Relaxed structures from a DFT study of interstitial Ni inside the layer in free-standing monolayer 1T-PtSe2

They can include metastable forms and reference structures, such as a clean host or a free molecule. Learned potentials proposed many of the starting structures, and made any amorphous part.

A slab (NiPt25Se50, charge +2, net moment 4 μB), relaxed in r2SCAN+rVV10:
76
Lattice="18.4222 0 0 -9.2111 15.9541 0 0 0 19" pbc="T T F"
Se 16.244 1.122 7.948
Se 2.154 1.096 7.974
Se 9.224 13.714 8.029
Pt -0.019 0.148 8.101
Se -0.003 4.208 8.185
Se 3.683 4.234 8.209
Se 14.731 4.242 8.209
Se 7.369 4.258 8.221
Se 11.047 4.26 8.22
Se -1.835 7.442 8.228
Se 1.832 7.441 8.226
Se 5.516 7.465 8.221
Se 9.21 7.477 8.212
Se 12.903 7.466 8.224
Se 7.37 10.693 8.218
Se 11.056 10.691 8.222
Se 5.504 13.851 8.25
Se 5.546 1.045 8.26
Se 9.209 1.049 8.265
Se 12.869 1.049 8.257
Se 0 10.634 8.275
Se -3.669 10.653 8.262
Se 3.67 10.655 8.256
Se -5.501 13.845 8.255
Se -1.833 13.816 8.295
Se 1.831 13.817 8.292
Pt 1.844 3.131 9.512
Pt 16.57 3.139 9.513
Pt -0.001 6.341 9.533
Pt 3.682 6.369 9.538
Pt 7.369 6.399 9.536
Pt 11.049 6.399 9.537
Pt 14.737 6.372 9.542
Pt 9.211 9.608 9.537
Pt 7.388 12.826 9.544
Pt 3.713 0.003 9.598
Pt 14.706 0.01 9.593
Pt 5.533 3.193 9.552
Pt 9.208 3.201 9.557
Pt 12.883 3.196 9.55
Pt -5.531 9.591 9.558
Pt -1.842 9.555 9.582
Pt 1.844 9.556 9.578
Pt 5.532 9.593 9.553
Pt 0.001 12.749 9.621
Pt -7.381 12.82 9.551
Pt -3.681 12.765 9.61
Pt 3.683 12.767 9.604
Pt -1.832 15.95 9.608
Pt 1.829 15.951 9.606
Ni 9.21 15.952 10.535
Se -1.848 5.26 10.84
Se 1.845 5.257 10.837
Se 3.688 2.139 10.892
Se 7.372 2.149 10.898
Se 14.727 2.143 10.891
Se 11.046 2.15 10.897
Se 5.534 5.323 10.862
Se 9.209 5.339 10.862
Se 12.883 5.324 10.864
Se -3.702 8.489 10.88
Se 0.002 8.455 10.888
Se 3.704 8.489 10.874
Se 7.382 8.526 10.86
Se 11.038 8.526 10.862
Se -5.563 11.713 10.891
Se -1.85 11.672 10.933
Se 1.856 11.674 10.93
Se 5.569 11.718 10.881
Se 9.211 11.742 10.872
Se -3.675 14.891 10.943
Se 0 14.884 10.947
Se 3.677 14.894 10.937
Se -0.006 2.268 10.999
Se 7.231 14.847 11.045
Se -7.234 14.841 11.052

A slab (NiPt25Se50, charge +2), relaxed in r2SCAN+rVV10:
76
Lattice="18.4222 0 0 -9.2111 15.9541 0 0 0 19" pbc="T T F"
Pt -0.024 0.391 7.758
Se 16.142 1.148 7.883
Se 2.248 1.127 7.958
Se 0.016 4.178 8.219
Se 12.82 1.046 8.345
Se 3.7 4.253 8.318
Se 14.737 4.252 8.307
Se -1.838 7.439 8.337
Se 1.846 7.438 8.337
Se 5.502 13.818 8.319
Se 9.234 13.978 8.275
Se 5.573 1.038 8.384
Se 9.203 1.043 8.425
Se 7.384 4.271 8.363
Se 11.039 4.277 8.359
Se 5.523 7.473 8.37
Se 9.218 7.51 8.381
Se 12.906 7.482 8.377
Se 0 10.632 8.405
Se 3.67 10.649 8.384
Se -3.668 10.662 8.411
Se 7.382 10.714 8.373
Se 11.047 10.753 8.409
Se -5.506 13.827 8.402
Se 1.828 13.818 8.43
Se -1.841 13.815 8.456
Pt 1.852 3.088 9.549
Pt 16.594 3.07 9.521
Pt 14.738 0.008 9.599
Pt 12.892 3.193 9.65
Pt 0.005 6.309 9.603
Pt 3.682 0.007 9.688
Pt 5.537 3.195 9.669
Pt 9.214 3.204 9.704
Pt 3.685 6.362 9.663
Pt 7.376 6.409 9.685
Pt 11.055 6.41 9.688
Pt 14.747 6.356 9.659
Pt -1.837 9.544 9.71
Pt 1.845 9.547 9.702
Pt -5.533 9.607 9.712
Pt 5.538 9.603 9.691
Pt 9.213 9.641 9.711
Pt 3.69 12.767 9.721
Pt 7.362 12.866 9.684
Pt 1.837 15.95 9.747
Pt 0.003 12.745 9.76
Pt -3.682 12.763 9.773
Pt -7.352 12.879 9.784
Pt -1.84 15.95 9.766
Ni 9.376 15.661 10.118
Se 0.017 1.929 10.885
Se 14.764 2.115 10.927
Se -1.813 5.181 10.905
Se 1.824 5.2 10.918
Se 3.669 2.14 10.976
Se 7.365 2.157 11.041
Se 11.07 2.154 11.027
Se 5.533 5.316 10.992
Se 9.216 5.343 11.009
Se 12.902 5.308 10.986
Se 0.005 8.412 10.987
Se -3.693 8.474 11.011
Se 3.701 8.483 11.005
Se 7.381 8.539 11.012
Se 11.043 8.538 11.023
Se 5.571 11.734 11.005
Se 9.189 11.793 11.045
Se 3.74 14.904 11.038
Se 7.33 14.97 11.015
Se -5.555 11.711 11.06
Se -1.842 11.66 11.075
Se 1.866 11.669 11.054
Se -3.714 14.905 11.093
Se 0.006 14.878 11.101
Se -7.202 14.904 11.242

A slab (NiPt25Se50, charge +2, net moment 2 μB), relaxed in r2SCAN+rVV10:
76
Lattice="18.4222 0 0 -9.2111 15.9541 0 0 0 19" pbc="T T F"
Pt -0.041 0.35 7.798
Se 16.147 1.133 7.922
Se 2.222 1.095 7.989
Se 12.832 1.069 8.339
Se 0.004 4.152 8.254
Se 3.69 4.242 8.336
Se 14.734 4.256 8.331
Se 1.842 7.42 8.35
Se 9.233 13.923 8.309
Se 5.577 1.055 8.362
Se 9.211 1.066 8.386
Se 7.377 4.287 8.366
Se 11.043 4.295 8.361
Se -1.838 7.426 8.354
Se 5.516 7.474 8.389
Se 9.214 7.513 8.395
Se 12.911 7.481 8.396
Se 0.003 10.617 8.403
Se 3.669 10.647 8.396
Se -3.662 10.652 8.416
Se 7.377 10.714 8.389
Se 11.056 10.726 8.409
Se -5.479 13.822 8.396
Se -1.826 13.812 8.428
Se 1.827 13.816 8.414
Se 5.489 13.828 8.355
Pt 14.693 0.011 9.645
Pt 1.847 3.069 9.583
Pt 16.576 3.069 9.569
Pt 0.002 6.289 9.62
Pt 3.73 0 9.687
Pt 7.393 -0.001 9.732
Pt 11.036 0 9.723
Pt 5.54 3.196 9.676
Pt 9.213 3.214 9.692
Pt 12.884 3.203 9.665
Pt 3.679 6.353 9.684
Pt 7.372 6.415 9.701
Pt 11.053 6.417 9.704
Pt 14.748 6.358 9.688
Pt -1.832 9.535 9.718
Pt 1.844 9.533 9.707
Pt -5.524 9.606 9.728
Pt 5.532 9.605 9.712
Pt 9.213 9.644 9.723
Pt 0.006 12.735 9.747
Pt 3.673 12.767 9.734
Pt 7.353 12.866 9.705
Pt -3.66 12.764 9.764
Pt -7.337 12.863 9.752
Ni 9.282 15.677 10.151
Se 0.001 1.966 10.924
Se -1.819 5.183 10.937
Se 1.823 5.188 10.94
Se 3.691 2.125 10.988
Se 7.378 2.148 11.024
Se 11.054 2.148 11.017
Se 14.731 2.121 10.967
Se 5.533 5.313 11.009
Se 9.213 5.343 11.018
Se 12.893 5.313 11.01
Se 0.008 8.397 10.999
Se -3.686 8.478 11.033
Se 3.698 8.478 11.02
Se 7.379 8.545 11.032
Se 11.045 8.545 11.04
Se 5.557 11.736 11.026
Se 9.204 11.801 11.045
Se 3.688 14.907 11.042
Se -5.539 11.723 11.06
Se -1.831 11.653 11.074
Se 1.856 11.655 11.058
Se -3.667 14.909 11.07
Se 0.007 14.872 11.075
Se 7.255 14.953 11.098
Se -7.191 14.914 11.202

A slab (NiPt25Se50, net moment 2 μB), relaxed in r2SCAN+rVV10:
76
Lattice="18.4222 0 0 -9.2111 15.9541 0 0 0 19" pbc="T T F"
Se 2.024 1.414 7.977
Se 9 13.496 7.982
Se 5.518 1.098 8.143
Se 16.596 1.053 8.074
Se -3.707 10.648 8.148
Se 11.018 10.624 8.146
Se -1.865 13.838 8.147
Se -5.603 13.869 8.118
Se 12.97 1.026 8.179
Se 9.233 1.057 8.163
Se 11.104 4.225 8.182
Se 14.807 4.207 8.18
Se 0.047 4.297 8.218
Se 3.726 4.334 8.198
Se 7.4 4.257 8.18
Se 5.534 7.441 8.217
Se 9.224 7.416 8.182
Se 12.911 7.429 8.165
Se -1.827 7.452 8.195
Se 1.846 7.468 8.248
Se -0.011 10.641 8.201
Se 3.666 10.62 8.248
Se 7.321 10.56 8.2
Se 1.844 13.809 8.193
Se 5.513 13.763 8.218
Pt -8.965 15.814 8.172
Pt 3.617 0.059 9.438
Pt -3.741 12.795 9.445
Pt 10.968 12.789 9.441
Pt 7.352 0.013 9.469
Pt -1.754 3.144 9.512
Pt 5.549 3.21 9.499
Pt 9.244 3.178 9.497
Pt 12.955 3.155 9.503
Pt -3.663 6.361 9.495
Pt 7.389 6.369 9.522
Pt 11.08 6.358 9.498
Pt 9.205 9.543 9.502
Pt -1.872 9.591 9.503
Pt 12.876 9.579 9.471
Pt -0.032 12.778 9.502
Pt 1.869 15.945 9.494
Pt 5.61 15.9 9.512
Pt 1.901 3.3 9.554
Pt 0.001 6.408 9.559
Pt 3.697 6.418 9.569
Pt 5.501 9.542 9.569
Pt 1.814 9.588 9.566
Pt 3.661 12.749 9.558
Pt 7.304 12.658 9.556
Ni 18.287 0.078 10.636
Se 3.711 2.147 10.825
Se 7.385 2.124 10.808
Se 11.093 2.113 10.815
Se 14.819 2.079 10.819
Se -1.843 5.292 10.835
Se 9.243 5.298 10.83
Se 12.927 5.288 10.817
Se -3.712 8.509 10.807
Se 11.063 8.494 10.811
Se -5.591 11.735 10.759
Se -1.911 11.739 10.798
Se 9.206 11.666 10.828
Se -3.75 14.928 10.757
Se -0.015 14.913 10.805
Se 3.705 14.903 10.834
Se 5.551 5.318 10.858
Se 1.853 5.391 10.919
Se -0.049 8.539 10.871
Se 3.653 8.526 10.915
Se 7.38 8.486 10.859
Se 1.79 11.726 10.87
Se 5.468 11.653 10.92
Se -7.318 14.86 10.883
Se 0.112 2.37 11.023
Se 7.216 14.673 11.022

A slab (NiPt25Se50, net moment 4 μB), relaxed in r2SCAN+rVV10:
76
Lattice="18.4222 0 0 -9.2111 15.9541 0 0 0 19" pbc="T T F"
Se 16.341 1.218 7.954
Se 1.956 1.078 8.072
Se 9.204 1.066 8.136
Se 12.878 1.069 8.121
Se -0.004 4.245 8.143
Se 3.665 4.231 8.149
Se 7.35 4.249 8.142
Se 11.04 4.262 8.129
Se 14.724 4.275 8.124
Se -1.841 7.446 8.149
Se 1.84 7.441 8.141
Se 5.525 7.445 8.132
Se 9.206 7.459 8.141
Se 12.891 7.451 8.138
Se 0.005 10.635 8.148
Se 3.691 10.642 8.137
Se 7.382 10.659 8.144
Se 9.27 13.694 8.059
Se 1.846 13.828 8.142
Se 5.542 13.839 8.134
Se 5.513 1.049 8.159
Se -3.677 10.638 8.166
Se 11.064 10.646 8.157
Se -5.509 13.815 8.183
Se -1.84 13.821 8.163
Ni 18.324 0.033 8.472
Pt 14.732 0.014 9.448
Pt 12.887 3.197 9.444
Pt 11.052 0.004 9.46
Pt 1.817 3.165 9.48
Pt 5.512 3.181 9.473
Pt 9.202 3.194 9.46
Pt 16.565 3.202 9.457
Pt -3.688 6.386 9.466
Pt 0.002 6.376 9.469
Pt 3.682 6.373 9.458
Pt 7.364 6.383 9.461
Pt 11.047 6.387 9.461
Pt -5.521 9.57 9.48
Pt -1.832 9.569 9.479
Pt 1.851 9.571 9.464
Pt 5.535 9.579 9.456
Pt 9.213 9.585 9.47
Pt -7.341 12.762 9.514
Pt -3.668 12.755 9.504
Pt 0.011 12.761 9.475
Pt 3.696 12.77 9.46
Pt 7.386 12.794 9.471
Pt -5.523 15.928 9.515
Pt -1.84 15.952 9.476
Se 3.666 2.117 10.809
Se 7.366 2.129 10.792
Se 11.051 2.134 10.778
Se 14.726 2.135 10.775
Se -1.847 5.322 10.798
Se 1.843 5.309 10.79
Se 5.522 5.316 10.786
Se 9.205 5.321 10.785
Se 12.888 5.317 10.78
Se -3.676 8.505 10.806
Se 0.014 8.503 10.794
Se 3.695 8.505 10.781
Se 7.369 8.513 10.784
Se 11.05 8.509 10.793
Se -5.5 11.677 10.836
Se -1.817 11.69 10.813
Se 1.861 11.699 10.789
Se 5.54 11.708 10.783
Se 9.211 11.715 10.806
Se -3.655 14.882 10.832
Se 0.01 14.89 10.799
Se 3.688 14.897 10.787
Se -0.041 2.372 10.985
Se -7.096 14.725 11.046
Se 7.157 14.807 10.973
Pt -9.16 15.937 10.973

A slab (NiPt25Se50, net moment 4 μB), relaxed in r2SCAN+rVV10:
76
Lattice="18.4222 0 0 -9.2111 15.9541 0 0 0 19" pbc="T T F"
Pt -0.001 0.003 7.849
Se 2.063 1.19 8.16
Se 16.36 1.192 8.157
Se 9.214 13.576 8.161
Se 5.534 1.062 8.389
Se 9.212 1.06 8.408
Se 12.889 1.062 8.387
Se 0.002 4.244 8.385
Se 3.688 4.263 8.388
Se 7.371 4.256 8.402
Se 11.053 4.257 8.402
Se 14.737 4.264 8.387
Se -1.838 7.447 8.412
Se 1.841 7.447 8.412
Se 5.524 7.449 8.408
Se 9.212 7.445 8.403
Se 12.9 7.449 8.408
Se -3.681 10.64 8.413
Se 0.001 10.637 8.415
Se 3.684 10.639 8.412
Se 7.365 10.632 8.388
Se 11.06 10.634 8.389
Se -5.535 13.833 8.389
Se -1.842 13.825 8.412
Se 1.845 13.825 8.411
Se 5.538 13.833 8.386
Pt 3.663 0.004 9.7
Pt 7.366 -0.001 9.732
Pt 11.059 -0.001 9.732
Pt 14.761 0.005 9.697
Pt 1.835 3.17 9.697
Pt 5.523 3.189 9.718
Pt 9.212 3.191 9.728
Pt 12.901 3.189 9.717
Pt 16.589 3.17 9.696
Pt -3.679 6.38 9.732
Pt 0.001 6.37 9.728
Pt 3.682 6.379 9.732
Pt 7.369 6.383 9.728
Pt 11.055 6.383 9.728
Pt -5.526 9.578 9.732
Pt -1.841 9.573 9.738
Pt 1.844 9.573 9.738
Pt 5.529 9.579 9.732
Pt 9.212 9.579 9.718
Pt -3.694 12.77 9.73
Pt 0.002 12.765 9.738
Pt 3.697 12.771 9.728
Pt 7.385 12.782 9.698
Pt 11.041 12.782 9.701
Ni -9.204 15.951 10.358
Se 3.672 2.121 11.031
Se 7.364 2.129 11.048
Se 11.061 2.13 11.048
Se 14.752 2.121 11.029
Se -1.838 5.292 11.042
Se 1.84 5.292 11.043
Se 5.526 5.313 11.048
Se 12.899 5.313 11.048
Se 7.375 8.515 11.048
Se 11.05 8.515 11.048
Se -5.547 11.716 11.045
Se 5.55 11.717 11.043
Se 9.212 11.716 11.032
Se -3.707 14.903 11.045
Se 3.711 14.903 11.043
Se 0.001 2.234 11.14
Se 9.212 5.319 11.051
Se -3.683 8.51 11.062
Se 0.002 8.498 11.058
Se 3.686 8.51 11.062
Se -1.85 11.706 11.058
Se 1.854 11.707 11.058
Se 7.277 14.839 11.141
Se 0.001 14.892 11.062
Se -7.269 14.835 11.151

A slab (NiPt25Se50, net moment 2 μB), relaxed in r2SCAN+rVV10:
76
Lattice="18.4222 0 0 -9.2111 15.9541 0 0 0 19" pbc="T T F"
Pt 8.746 15.695 7.837
Se 16.251 1.39 8.006
Se 9.331 13.394 8.025
Se 5.581 13.855 8.306
Se 9.193 1.054 8.43
Se 12.871 1.079 8.367
Se 7.327 4.228 8.447
Se 0 4.292 8.425
Se 11.022 4.262 8.417
Se 14.71 4.334 8.404
Se 5.512 7.431 8.429
Se 9.203 7.416 8.419
Se 1.835 7.451 8.446
Se 0.009 10.64 8.446
Se 3.697 10.634 8.394
Se 7.373 10.605 8.37
Se 11.108 10.579 8.411
Se -5.493 13.805 8.436
Se 1.849 13.836 8.395
Se 1.676 0.961 8.533
Se 5.474 1.037 8.455
Se 3.639 4.219 8.451
Se -1.841 7.462 8.477
Se 12.902 7.45 8.462
Se -3.668 10.629 8.48
Se -1.84 13.815 8.45
Pt 14.792 0.046 9.608
Pt 7.435 12.782 9.615
Pt 11.072 0.007 9.724
Pt -1.865 3.227 9.685
Pt 12.886 3.203 9.711
Pt 5.542 9.581 9.724
Pt 9.218 9.557 9.715
Pt -7.348 12.728 9.699
Pt 3.731 12.788 9.675
Pt 1.769 3.179 9.782
Pt 5.484 3.164 9.776
Pt 9.191 3.182 9.752
Pt -3.686 6.401 9.796
Pt 0.002 6.394 9.786
Pt 3.672 6.37 9.761
Pt 7.353 6.367 9.752
Pt 11.044 6.375 9.759
Pt -5.51 9.561 9.798
Pt -1.822 9.582 9.799
Pt 1.866 9.587 9.754
Pt -3.669 12.756 9.793
Pt 0.027 12.773 9.755
Pt -5.568 15.893 9.792
Pt -1.856 15.946 9.764
Ni 0.164 0.077 10.143
Se 11.063 2.128 11.049
Se 14.742 2.124 10.989
Se 1.907 11.735 11.048
Se 9.21 11.702 10.998
Se 5.588 11.758 10.992
Se 3.771 14.912 10.99
Se 7.448 14.934 10.959
Se 3.619 2.09 11.092
Se 7.35 2.118 11.086
Se -0.096 2.2 11.139
Se -1.837 5.309 11.106
Se 1.84 5.313 11.094
Se 5.509 5.304 11.084
Se 9.196 5.308 11.076
Se 12.885 5.306 11.081
Se -3.661 8.521 11.144
Se 0.034 8.528 11.11
Se 3.707 8.52 11.07
Se 7.375 8.513 11.05
Se 11.039 8.503 11.084
Se -5.53 11.704 11.113
Se -1.804 11.715 11.113
Se -3.683 14.888 11.102
Se 0.025 14.901 11.072
Se -7.338 14.766 11.163

A slab (NiPt25Se50), relaxed in r2SCAN+rVV10:
76
Lattice="18.4222 0 0 -9.2111 15.9541 0 0 0 19" pbc="T T F"
Se 1.886 1.091 7.929
Se 16.394 1.369 7.927
Se 9.38 13.512 7.923
Se 5.527 13.829 7.93
Se 12.817 1.131 8.044
Se 7.386 10.535 8.043
Se 5.487 1.041 8.133
Se 9.183 1.077 8.1
Se 3.643 4.234 8.133
Se 7.362 4.252 8.112
Se 11.046 4.284 8.139
Se 1.818 7.439 8.146
Se 5.522 7.417 8.1
Se 9.231 7.426 8.139
Se -0.013 10.63 8.139
Se 3.68 10.606 8.052
Se -1.861 13.812 8.146
Se 1.813 13.841 8.052
Se -0.024 4.282 8.218
Se 14.754 4.303 8.19
Se -1.844 7.451 8.218
Se 12.911 7.456 8.203
Se -3.682 10.635 8.217
Se 11.102 10.629 8.189
Se -5.517 13.796 8.216
Pt 9.006 15.835 8.413
Pt 14.711 0.053 9.249
Pt 7.399 12.716 9.248
Pt 3.7 12.774 9.318
Pt 7.364 0.001 9.446
Pt 11.042 0.009 9.395
Pt 5.506 3.18 9.449
Pt 9.199 3.194 9.441
Pt 3.681 6.379 9.446
Pt 7.364 6.372 9.441
Pt 1.853 9.583 9.438
Pt 5.527 9.561 9.395
Pt 0.013 12.771 9.438
Pt 1.817 3.225 9.531
Pt 12.884 3.205 9.451
Pt -3.679 6.397 9.547
Pt 0.004 6.404 9.535
Pt 11.054 6.384 9.496
Pt -5.513 9.573 9.546
Pt -1.828 9.583 9.521
Pt 9.216 9.557 9.45
Pt -7.353 12.751 9.549
Pt -3.665 12.758 9.533
Pt -5.512 15.919 9.53
Pt -1.846 3.214 9.55
Ni 1.375 0.796 10.238
Se 7.554 14.998 10.208
Se 5.545 11.745 10.636
Se 3.732 14.887 10.636
Se 11.044 2.117 10.75
Se 14.702 2.071 10.742
Se 7.354 8.508 10.75
Se 1.899 11.734 10.716
Se 9.143 11.7 10.741
Se 3.665 2.118 10.829
Se 7.358 2.13 10.761
Se 5.522 5.31 10.761
Se 9.194 5.31 10.786
Se 12.887 5.307 10.833
Se 1.873 5.362 10.828
Se 0.038 8.548 10.828
Se 3.699 8.524 10.754
Se 11.038 8.51 10.832
Se -1.792 11.717 10.827
Se -3.633 14.899 10.826
Se 0.018 14.898 10.753
Se -1.832 5.361 10.906
Se -3.661 8.525 10.879
Se -5.487 11.691 10.905
Se 0.003 2.404 11.077
Se -7.13 14.758 11.076

A slab (NiPt25Se50, charge +1, net moment 5 μB), relaxed in r2SCAN+rVV10:
76
Lattice="18.4222 0 0 -9.2111 15.9541 0 0 0 19" pbc="T T F"
Pt 0 0.002 8.043
Se 2.081 1.201 8
Se 16.34 1.202 8
Se 9.212 13.552 8.002
Se 5.533 1.056 8.244
Se 12.891 1.055 8.244
Se 0.001 4.253 8.24
Se 3.68 4.264 8.243
Se 7.369 4.255 8.236
Se 11.055 4.255 8.237
Se 14.743 4.264 8.244
Se 9.212 7.447 8.236
Se 7.359 10.638 8.243
Se 11.065 10.638 8.244
Se -5.526 13.828 8.24
Se 5.527 13.829 8.24
Se 9.212 1.053 8.256
Se -1.835 7.451 8.272
Se 1.836 7.451 8.272
Se 5.517 7.452 8.253
Se 12.907 7.452 8.255
Se -3.676 10.64 8.272
Se 0.001 10.637 8.284
Se 3.677 10.64 8.271
Se -1.84 13.82 8.272
Se 1.841 13.82 8.272
Pt 3.677 0.009 9.553
Pt 7.368 -0.001 9.586
Pt 11.055 -0.001 9.586
Pt 14.747 0.009 9.554
Pt 1.846 3.179 9.553
Pt 5.528 3.192 9.56
Pt 9.212 3.191 9.565
Pt 12.895 3.192 9.561
Pt 16.578 3.179 9.553
Pt -3.682 6.382 9.586
Pt 0.001 6.374 9.591
Pt 3.683 6.382 9.584
Pt 7.369 6.383 9.563
Pt 11.055 6.383 9.564
Pt -5.525 9.576 9.585
Pt -1.842 9.573 9.604
Pt 1.843 9.573 9.604
Pt 5.527 9.576 9.584
Pt 9.212 9.573 9.559
Pt -3.69 12.768 9.59
Pt 0.001 12.764 9.605
Pt 3.692 12.768 9.591
Pt 7.381 12.768 9.553
Pt 11.043 12.768 9.553
Ni 0.002 0.001 10.448
Se 3.683 2.127 10.885
Se 7.368 2.137 10.893
Se 11.056 2.137 10.894
Se 14.741 2.126 10.885
Se -1.842 5.296 10.904
Se 1.845 5.297 10.904
Se 5.534 5.313 10.892
Se 9.212 5.319 10.885
Se 12.889 5.313 10.893
Se -3.691 8.506 10.919
Se 0.001 8.497 10.925
Se 3.692 8.505 10.918
Se 7.378 8.508 10.891
Se 11.045 8.507 10.892
Se -5.545 11.712 10.904
Se -1.852 11.706 10.925
Se 1.854 11.706 10.926
Se 5.546 11.711 10.904
Se 9.211 11.704 10.884
Se -3.702 14.903 10.904
Se 0.001 14.899 10.919
Se 3.704 14.902 10.905
Se 0.001 2.256 11
Se -7.257 14.828 11
Se 7.26 14.828 11

A slab (NiPt25Se50, charge +2, net moment 4 μB), relaxed in HSE06:
76
Lattice="18.4601 0 0 -9.23 15.9869 0 0 0 19" pbc="T T F"
Se 2.195 1.084 7.962
Se 16.262 1.087 7.964
Se 9.232 13.797 8.034
Pt -0.001 0.191 8.067
Se -0.001 4.219 8.166
Se 3.696 4.241 8.197
Se 14.764 4.241 8.198
Se 7.387 4.265 8.209
Se 11.073 4.265 8.21
Se -1.838 7.458 8.215
Se 1.838 7.458 8.215
Se 5.529 7.482 8.209
Se 9.23 7.494 8.197
Se 12.931 7.482 8.209
Se 7.385 10.725 8.211
Se 11.076 10.724 8.211
Se 5.556 1.042 8.261
Se 9.23 1.047 8.262
Se 12.904 1.043 8.263
Se -3.674 10.677 8.255
Se 0 10.655 8.273
Se 3.674 10.677 8.255
Se -1.835 13.84 8.299
Se 1.835 13.841 8.299
Se -5.507 13.878 8.265
Se 5.507 13.879 8.266
Pt 1.857 3.146 9.474
Pt 16.602 3.147 9.476
Pt 5.549 3.2 9.522
Pt 9.23 3.206 9.527
Pt 12.911 3.201 9.524
Pt 0 6.354 9.496
Pt 3.694 6.383 9.503
Pt 7.387 6.412 9.499
Pt 11.072 6.412 9.499
Pt 14.766 6.383 9.504
Pt -5.544 9.611 9.522
Pt 5.544 9.612 9.522
Pt 9.23 9.629 9.503
Pt -7.393 12.85 9.529
Pt 7.395 12.851 9.528
Pt 3.733 -0.001 9.593
Pt 14.727 -0.001 9.594
Pt -1.846 9.572 9.553
Pt 1.846 9.572 9.553
Pt -3.684 12.786 9.592
Pt 0 12.77 9.603
Pt 3.685 12.787 9.592
Pt -1.832 15.98 9.587
Pt 1.832 15.98 9.587
Ni 9.23 15.98 10.523
Se 3.7 2.152 10.846
Se 7.39 2.154 10.848
Se 11.07 2.154 10.849
Se 14.759 2.153 10.848
Se -1.85 5.266 10.779
Se 1.85 5.265 10.778
Se 5.55 5.336 10.806
Se 12.91 5.337 10.807
Se 9.23 5.351 10.804
Se -3.714 8.504 10.822
Se 0 8.464 10.836
Se 3.715 8.503 10.821
Se 7.4 8.542 10.803
Se 11.06 8.543 10.803
Se -5.582 11.735 10.838
Se 5.583 11.736 10.838
Se 9.23 11.765 10.82
Se -1.853 11.687 10.891
Se 1.854 11.687 10.891
Se -3.672 14.917 10.91
Se 0 14.91 10.906
Se 3.672 14.916 10.911
Se 0 2.304 10.955
Se -7.228 14.856 11.038
Se 7.227 14.856 11.037

A slab (NiPt25Se50, charge +2), relaxed in HSE06:
76
Lattice="18.4601 0 0 -9.23 15.9869 0 0 0 19" pbc="T T F"
Pt -0.049 0.427 7.748
Se 16.144 1.163 7.888
Se 2.237 1.128 7.994
Se 0.018 4.202 8.263
Se 14.77 4.253 8.336
Se 9.253 14.066 8.348
Se 5.566 1.028 8.431
Se 12.846 1.038 8.382
Se 3.703 4.255 8.351
Se 7.394 4.271 8.396
Se 11.058 4.279 8.389
Se -1.84 7.457 8.383
Se 1.845 7.456 8.382
Se 5.531 7.486 8.4
Se 9.235 7.522 8.407
Se 12.935 7.495 8.411
Se 3.67 10.667 8.422
Se 7.393 10.737 8.401
Se 11.075 10.776 8.445
Se 5.503 13.839 8.352
Se 9.214 1.035 8.469
Se -3.672 10.681 8.459
Se -0.003 10.653 8.458
Se -5.512 13.847 8.454
Se -1.849 13.837 8.509
Se 1.824 13.841 8.476
Pt 16.626 3.081 9.529
Pt 14.76 0.005 9.603
Pt 1.854 3.104 9.568
Pt 0.004 6.326 9.631
Pt 3.683 -0.001 9.715
Pt 5.544 3.197 9.684
Pt 9.229 3.206 9.717
Pt 12.916 3.194 9.657
Pt 3.692 6.373 9.675
Pt 7.389 6.418 9.69
Pt 11.075 6.418 9.694
Pt 14.777 6.364 9.673
Pt -5.543 9.618 9.729
Pt -1.842 9.561 9.739
Pt 1.847 9.565 9.727
Pt 5.547 9.618 9.699
Pt 9.23 9.657 9.715
Pt 3.691 12.787 9.738
Pt 7.367 12.889 9.689
Pt -3.688 12.782 9.806
Pt 0 12.769 9.792
Pt -7.353 12.892 9.808
Pt -1.851 15.979 9.791
Pt 1.837 15.98 9.767
Ni -9.046 15.738 10.104
Se 0.021 1.96 10.911
Se 14.796 2.114 10.908
Se -1.821 5.184 10.901
Se 1.832 5.212 10.916
Se 3.671 2.142 10.97
Se 7.376 2.162 11.036
Se 11.092 2.159 11.017
Se 5.545 5.324 10.978
Se 12.924 5.312 10.972
Se 9.232 5.352 10.993
Se 0.005 8.43 10.997
Se -3.705 8.483 11.01
Se 3.714 8.498 10.998
Se 11.06 8.548 11.008
Se 7.395 8.552 10.994
Se 5.585 11.756 10.991
Se 9.203 11.811 11.029
Se 3.753 14.932 11.033
Se 7.362 15.005 10.986
Se -5.568 11.725 11.064
Se -1.846 11.679 11.088
Se 1.871 11.692 11.06
Se -3.733 14.934 11.101
Se 0.002 14.911 11.104
Se -7.224 14.918 11.252
